Relaxed structures: P21/m V2O5(001) on P63/mmc MoS2(0001)

3 cells of V2O5(001) on 8 of MoS2(0001), with [100] along [11-20]; the film is strained by +3.3% and +1.6% in the plane and −2.0% along its normal. The learned potential PET-MAD placed the film on the substrate, for up to three pairs of terminations. DFT then relaxed up to 6 Å on each side of the interface, with the rest of the substrate held and the rest of the film rigid, and the same atoms of each slab alone.

The strained slab of P21/m V2O5(001) alone (90 O and 36 V atoms), relaxed in r2SCAN+rVV10:
126
Lattice="6.3495 0 0 0 10.9977 0 0 0 33.6" pbc="T T F"
O 3.204 0.912 6.542
O 3.204 4.578 6.542
O 3.204 8.243 6.542
O 5.442 0.931 7.904
O 5.442 4.597 7.904
O 5.442 8.262 7.904
V 3.616 0.919 8.044
V 3.616 4.585 8.044
V 3.616 8.25 8.044
O 3.575 2.754 8.613
O 3.575 6.42 8.613
O 3.575 10.086 8.613
O 1.653 0.904 8.738
O 1.653 4.57 8.738
O 1.653 8.236 8.738
V 0.13 0.859 9.306
V 0.13 4.525 9.306
V 0.131 8.191 9.306
O 6.178 2.76 9.697
O 6.178 6.426 9.697
O 6.178 10.092 9.697
O 4.213 0.918 10.221
O 4.213 4.584 10.222
O 4.213 8.25 10.222
V 3.902 2.679 10.611
V 3.901 6.345 10.611
V 3.901 10.011 10.611
O 2.376 2.727 11.167
O 2.377 6.394 11.167
O 2.377 10.06 11.167
O 0.463 0.933 11.305
O 0.462 4.599 11.305
O 0.462 8.265 11.305
V 0.419 2.799 11.872
V 0.418 6.465 11.872
V 0.419 10.131 11.872
O 4.95 2.756 12.011
O 4.95 6.422 12.011
O 4.95 10.087 12.011
O 3.171 0.814 13.356
O 0.809 2.83 13.384
O 3.171 4.479 13.356
O 0.809 6.496 13.384
O 3.171 8.146 13.356
O 0.809 10.162 13.384
O 5.363 0.919 14.742
O 5.363 4.585 14.742
O 5.363 8.25 14.742
V 3.555 0.868 14.885
V 3.555 4.534 14.885
V 3.555 8.2 14.885
O 3.509 2.744 15.466
O 3.509 6.41 15.466
O 3.509 10.076 15.466
O 1.583 0.978 15.558
O 1.583 4.644 15.558
O 1.583 8.31 15.558
V 0.077 0.838 16.15
V 0.077 4.504 16.15
V 0.077 8.17 16.15
O 6.132 2.738 16.538
O 6.132 6.404 16.538
O 6.132 10.07 16.538
O 4.167 0.904 17.052
O 4.167 4.57 17.052
O 4.167 8.236 17.052
V 3.869 2.81 17.443
V 3.869 6.476 17.443
V 3.869 10.142 17.443
O 2.365 2.661 18.039
O 2.365 6.327 18.039
O 2.365 9.993 18.039
O 0.437 0.896 18.129
O 0.437 4.562 18.129
O 0.437 8.228 18.129
V 0.388 2.775 18.71
V 0.388 6.441 18.71
V 0.388 10.107 18.71
O 4.929 2.724 18.852
O 4.929 6.39 18.852
O 4.929 10.056 18.852
O 3.133 0.814 20.21
O 0.771 2.83 20.238
O 3.133 4.479 20.21
O 0.771 6.496 20.238
O 3.133 8.146 20.21
O 0.771 10.162 20.238
O 5.325 0.919 21.596
O 5.325 4.585 21.596
O 5.325 8.25 21.596
V 3.528 0.852 21.726
V 3.528 4.518 21.726
V 3.528 8.184 21.726
O 3.469 2.725 22.302
O 3.469 6.391 22.302
O 3.469 10.057 22.302
O 1.559 0.899 22.439
O 1.559 4.565 22.439
O 1.559 8.231 22.439
V 0.041 0.856 22.998
V 0.041 4.522 22.998
V 0.041 8.188 22.998
O 6.087 2.747 23.36
O 6.087 6.413 23.36
O 6.087 10.079 23.36
O 4.087 0.898 23.918
O 4.087 4.564 23.918
O 4.087 8.23 23.918
V 3.788 2.769 24.292
V 3.788 6.435 24.292
V 3.788 10.101 24.292
O 2.277 2.749 24.875
O 2.277 6.415 24.875
O 2.277 10.081 24.875
O 0.358 0.91 24.982
O 0.358 4.576 24.982
O 0.358 8.242 24.982
V 0.304 2.738 25.562
V 0.304 6.404 25.562
V 0.304 10.07 25.562
O 4.841 2.734 25.694
O 4.841 6.4 25.694
O 4.841 10.066 25.694
O 0.707 2.74 27.065
O 0.707 6.405 27.065
O 0.707 10.071 27.065
